Relaxed structures: Fm-3m Li2S(110) on Cmc21 SrBi2Ta2O9(100)

4 cells of Li2S(110) on 3 of SrBi2Ta2O9(100), with [1-10] along [01-1]; the film is strained by +3.5% and −2.4% in the plane and −0.2% along its normal. The learned potential PET-MAD placed the film on the substrate, for up to three pairs of terminations. DFT then relaxed up to 6 Å on each side of the interface, with the rest of the substrate held and the rest of the film rigid, and the same atoms of each slab alone.

The interface (24 Bi, 72 Li, 108 O, 36 S, 12 Sr and 24 Ta atoms), relaxed in r2SCAN+rVV10:
276
Lattice="5.518 5.5331 0 -11.036 5.5331 0 0 0 56" pbc="T T F"
O -6.881 5.213 6.865
O -1.363 5.213 6.865
O 4.155 5.213 6.865
O -9.643 5.875 6.865
O -4.125 5.875 6.865
O 1.393 5.875 6.865
Bi -0.221 0.95 7.975
Bi -8.499 4.596 7.963
Bi -2.981 4.596 7.963
Bi 2.537 4.596 7.963
Bi -5.739 6.483 7.975
Bi -0.221 6.483 7.975
O -5.403 4.758 9.276
O 0.115 4.758 9.276
O -8.164 6.312 9.276
O -2.646 6.312 9.276
O 2.872 6.312 9.276
O -5.403 10.291 9.276
O -1.224 2.709 11.015
O -3.985 2.82 11.021
O 1.533 2.82 11.021
O -6.742 8.242 11.015
O -1.224 8.242 11.015
O -3.985 8.353 11.021
Ta -2.684 1.353 11.077
Ta -5.444 4.178 11.076
Ta 0.074 4.178 11.076
Ta -8.202 6.886 11.077
Ta -2.684 6.886 11.077
Ta -5.444 9.712 11.076
O -6.831 5.49 11.536
O -1.313 5.49 11.536
O 4.205 5.49 11.536
O -9.591 5.575 11.536
O -4.073 5.575 11.536
O 1.445 5.575 11.536
Sr 0.034 1.392 13.153
O -2.627 1.611 13.153
O -5.386 3.922 13.153
O 0.132 3.922 13.153
Sr -8.243 4.141 13.153
Sr -2.725 4.141 13.153
Sr 2.792 4.141 13.153
Sr -5.484 6.925 13.153
Sr 0.034 6.925 13.153
O -8.145 7.144 13.153
O -2.627 7.144 13.153
O -5.386 9.455 13.153
O -6.867 5.449 14.866
O -1.349 5.449 14.866
O 4.169 5.449 14.866
O -9.626 5.617 14.866
O -4.108 5.617 14.866
O 1.41 5.617 14.866
Ta -2.686 1.373 15.255
O -1.154 2.648 15.254
O -3.913 2.885 15.254
O 1.605 2.885 15.254
Ta -5.444 4.16 15.255
Ta 0.074 4.16 15.255
Ta -8.204 6.906 15.255
Ta -2.686 6.906 15.255
O -6.672 8.182 15.254
O -1.154 8.182 15.254
O -3.913 8.418 15.254
Ta -5.445 9.693 15.255
O -5.366 4.501 17.103
O 0.152 4.501 17.103
O -8.125 6.566 17.103
O -2.607 6.566 17.103
O 2.911 6.566 17.103
O -5.366 10.034 17.103
Bi -0.213 1.216 18.098
Bi -8.49 4.317 18.098
Bi -2.972 4.317 18.098
Bi 2.546 4.317 18.098
Bi -5.731 6.749 18.098
Bi -0.213 6.749 18.098
O -1.463 2.712 19.309
O -4.222 2.821 19.309
O 1.296 2.821 19.309
O -6.981 8.245 19.309
O -1.463 8.245 19.309
O -4.222 8.354 19.309
O -6.981 5.479 19.374
O -1.463 5.479 19.374
O 4.055 5.479 19.374
O -9.74 5.588 19.374
O -4.222 5.588 19.374
O 1.296 5.588 19.374
Bi -2.972 1.55 20.586
Bi -5.731 3.983 20.586
Bi -0.213 3.983 20.586
Bi -8.49 7.083 20.586
Bi -2.972 7.083 20.586
Bi -5.731 9.516 20.586
O 0.152 1.734 21.58
O -2.607 3.799 21.58
O 2.911 3.799 21.58
O -5.366 7.267 21.58
O 0.152 7.267 21.58
O -2.607 9.332 21.58
Ta 0.074 1.393 23.429
Ta -8.204 4.14 23.429
Ta -2.685 4.14 23.429
Ta 2.833 4.14 23.429
O -6.672 5.415 23.429
O -1.154 5.415 23.429
O 4.364 5.415 23.429
O -9.431 5.651 23.429
O -3.913 5.651 23.429
O 1.605 5.651 23.429
Ta -5.444 6.926 23.429
Ta 0.073 6.926 23.429
O -1.349 2.682 23.817
O -4.108 2.851 23.817
O 1.41 2.851 23.817
O -6.867 8.215 23.817
O -1.349 8.215 23.817
O -4.108 8.384 23.817
O 0.132 1.156 25.53
Sr -2.725 1.375 25.53
Sr -5.484 4.158 25.53
Sr 0.034 4.158 25.53
O -8.145 4.378 25.53
O -2.627 4.378 25.53
O 2.891 4.378 25.53
O -5.386 6.689 25.53
O 0.132 6.689 25.53
Sr -8.243 6.908 25.53
Sr -2.725 6.908 25.53
Sr -5.484 9.691 25.53
O 1.433 2.822 27.139
O -1.318 8.258 27.134
O -1.293 2.725 27.218
O -4.065 2.821 27.219
O -6.864 8.259 27.178
O -4.09 8.314 27.238
Ta 0.102 1.373 27.593
Ta -2.663 4.123 27.643
Ta 2.827 4.137 27.598
O -9.502 5.548 27.557
O -6.739 5.457 27.645
O 4.274 5.49 27.63
O 1.516 5.615 27.647
Ta -5.455 6.931 27.631
Ta 0.072 6.955 27.598
Ta -2.686 9.642 27.624
O -1.232 5.513 27.665
O -3.99 5.582 27.715
O 0.4 1.709 29.412
O 2.696 3.704 29.432
O -5.701 7.407 29.444
O 0.011 7.555 29.436
O -2.584 9.194 29.441
O -2.499 3.676 29.462
Bi -5.964 3.927 30.51
Bi -7.918 7.435 30.53
Bi 0.085 3.47 30.607
Bi -3.107 1.87 30.783
Bi -2.143 6.356 30.801
Bi -4.741 8.777 31.037
O -4.061 6.772 31.481
O -1.182 2.155 31.576
O -4.181 3.485 31.622
O -6.797 8.733 31.73
O -1.383 8.106 31.841
O 1.574 2.703 31.933
Li 2.68 4.177 32.71
S -1.146 5.012 32.826
Li -9.607 6.64 33.03
Li -0.192 7.256 33.14
Li -3.3 3.93 33.164
S -7.211 5.834 33.164
Li -4.729 6.369 33.19
Li -2.142 9.014 33.324
Li -1.187 2.084 33.379
S 2.12 6.72 33.459
Li -6.635 8.116 33.503
S -4.421 8.845 33.67
S 0.233 1.192 35.198
Li -6.269 4.838 35.24
Li -1.544 5.624 35.167
Li -4.23 2.627 35.346
Li 0.76 3.522 35.289
S 3.119 3.678 35.29
S -3.903 5.135 35.264
Li 3.346 6.057 35.33
Li -8.296 6.81 35.297
Li -3.483 7.595 35.406
S -1.101 7.981 35.351
Li -5.566 9.845 35.367
Li -0.757 2.108 37.244
Li -2.835 4.146 37.249
S -0.407 4.511 37.201
S -3.154 1.694 37.306
Li 2.027 4.8 37.307
Li -9.718 5.564 37.315
S -7.311 5.867 37.292
Li -4.9 6.199 37.282
Li -0.086 6.913 37.291
Li -6.938 8.269 37.289
S -4.545 8.662 37.339
Li -2.12 9.002 37.305
S 0.284 1.033 39.289
Li -4.196 2.76 39.29
Li 0.626 3.456 39.289
S 3.043 3.8 39.289
Li -6.271 4.839 39.289
S -3.855 5.183 39.289
Li -1.437 5.526 39.29
Li 3.385 6.223 39.289
Li -8.335 6.91 39.29
Li -3.512 7.606 39.289
S -1.096 7.95 39.289
Li -5.576 9.676 39.29
S -3.165 1.725 41.287
Li -0.747 2.068 41.287
Li -2.822 4.148 41.287
S -0.406 4.492 41.287
Li 2.012 4.835 41.287
Li -9.72 5.531 41.287
S -7.303 5.875 41.287
Li -4.886 6.218 41.287
Li -0.063 6.914 41.287
Li -6.961 8.297 41.287
S -4.545 8.641 41.287
Li -2.127 8.985 41.287
S 0.284 1.033 43.284
Li -4.196 2.76 43.285
Li 0.626 3.456 43.284
S 3.043 3.8 43.284
Li -6.271 4.839 43.284
S -3.855 5.183 43.284
Li -1.437 5.526 43.285
Li 3.385 6.223 43.284
Li -8.335 6.91 43.285
Li -3.512 7.606 43.284
S -1.096 7.95 43.284
Li -5.576 9.676 43.285
S -3.164 1.725 45.247
S -0.405 4.491 45.247
S -7.303 5.875 45.247
S -4.544 8.641 45.247
Li -0.745 2.067 45.273
Li -2.823 4.147 45.27
Li 2.014 4.834 45.273
Li -9.72 5.531 45.27
Li -4.883 6.217 45.273
Li -0.064 6.914 45.27
Li -6.961 8.297 45.27
Li -2.124 8.983 45.273
S 0.285 1.033 47.311
Li -4.183 2.745 47.25
Li 0.612 3.47 47.252
S 3.044 3.8 47.311
Li -6.286 4.854 47.252
S -3.853 5.183 47.311
Li -1.424 5.512 47.25
Li 3.371 6.237 47.252
Li -8.322 6.895 47.25
Li -3.527 7.62 47.252
S -1.094 7.949 47.311
Li -5.562 9.662 47.25
S -3.162 1.725 49.201
Li -0.857 2.183 49.168
Li -2.704 4.028 49.163
S -0.403 4.492 49.201
Li 1.902 4.95 49.168
Li -9.601 5.412 49.163
S -7.3 5.875 49.201
Li -4.995 6.333 49.168
Li 0.055 6.795 49.163
Li -6.842 8.178 49.163
S -4.541 8.641 49.201
Li -2.236 9.1 49.168

The strained slab of Fm-3m Li2S(110) alone (72 Li and 36 S atoms), relaxed in r2SCAN+rVV10:
108
Lattice="5.518 5.5331 0 -11.036 5.5331 0 0 0 30.24" pbc="T T F"
S -3.169 1.735 7.207
Li -0.863 2.193 7.238
Li -2.713 4.036 7.248
S -0.411 4.5 7.206
Li 1.894 4.959 7.244
Li -9.608 5.422 7.245
S -7.306 5.884 7.206
Li -5.002 6.341 7.238
Li 0.047 6.805 7.24
Li -6.849 8.189 7.244
S -4.547 8.651 7.207
Li -2.243 9.109 7.241
S 0.279 1.042 9.095
S 3.037 3.809 9.096
S -3.861 5.191 9.095
S -1.102 7.959 9.097
Li -4.195 2.755 9.155
Li 0.607 3.476 9.155
Li -6.288 4.862 9.155
Li -1.433 5.522 9.156
Li 3.368 6.244 9.155
Li -8.328 6.905 9.155
Li -3.531 7.627 9.154
Li -5.57 9.672 9.156
Li -0.754 2.077 11.135
Li -2.832 4.155 11.138
Li 2.006 4.841 11.134
Li -9.728 5.539 11.139
Li -4.891 6.225 11.134
Li -0.073 6.923 11.139
Li -6.97 8.306 11.139
Li -2.134 8.992 11.136
S -3.173 1.733 11.16
S -0.414 4.5 11.16
S -7.311 5.884 11.161
S -4.552 8.65 11.16
S 0.275 1.042 13.122
Li -4.205 2.769 13.122
Li 0.618 3.465 13.122
S 3.034 3.809 13.122
Li -6.279 4.848 13.122
S -3.863 5.192 13.122
Li -1.445 5.535 13.122
Li 3.377 6.231 13.122
Li -8.343 6.918 13.122
Li -3.521 7.615 13.122
S -1.104 7.958 13.122
Li -5.584 9.685 13.122
S -3.173 1.734 15.119
Li -0.756 2.077 15.12
Li -2.831 4.156 15.119
S -0.414 4.5 15.119
Li 2.003 4.843 15.12
Li -9.728 5.54 15.119
S -7.312 5.883 15.119
Li -4.894 6.227 15.12
Li -0.072 6.923 15.119
Li -6.969 8.306 15.119
S -4.553 8.65 15.119
Li -2.135 8.993 15.12
S 0.275 1.042 17.117
Li -4.205 2.769 17.117
Li 0.618 3.465 17.117
S 3.034 3.809 17.117
Li -6.279 4.848 17.117
S -3.863 5.192 17.117
Li -1.445 5.535 17.117
Li 3.377 6.231 17.117
Li -8.343 6.918 17.117
Li -3.521 7.615 17.117
S -1.104 7.958 17.117
Li -5.584 9.685 17.117
S -3.173 1.734 19.08
Li -0.753 2.076 19.105
Li -2.831 4.156 19.103
S -0.414 4.5 19.08
Li 2.006 4.842 19.105
Li -9.729 5.539 19.103
S -7.311 5.883 19.08
Li -4.891 6.226 19.105
Li -0.072 6.923 19.103
Li -6.969 8.306 19.103
S -4.552 8.65 19.08
Li -2.132 8.992 19.105
S 0.277 1.042 21.144
Li -4.191 2.754 21.083
Li 0.603 3.479 21.084
S 3.036 3.808 21.144
Li -6.294 4.862 21.084
S -3.862 5.191 21.144
Li -1.432 5.521 21.083
Li 3.362 6.246 21.084
Li -8.33 6.904 21.083
Li -3.535 7.629 21.084
S -1.103 7.958 21.144
Li -5.571 9.671 21.083
S -3.17 1.734 23.034
Li -0.865 2.192 23.001
Li -2.712 4.037 22.996
S -0.411 4.5 23.034
Li 1.894 4.959 23.001
Li -9.609 5.42 22.996
S -7.309 5.883 23.034
Li -5.004 6.342 23.001
Li 0.047 6.803 22.996
Li -6.85 8.187 22.996
S -4.55 8.65 23.034
Li -2.245 9.108 23.001
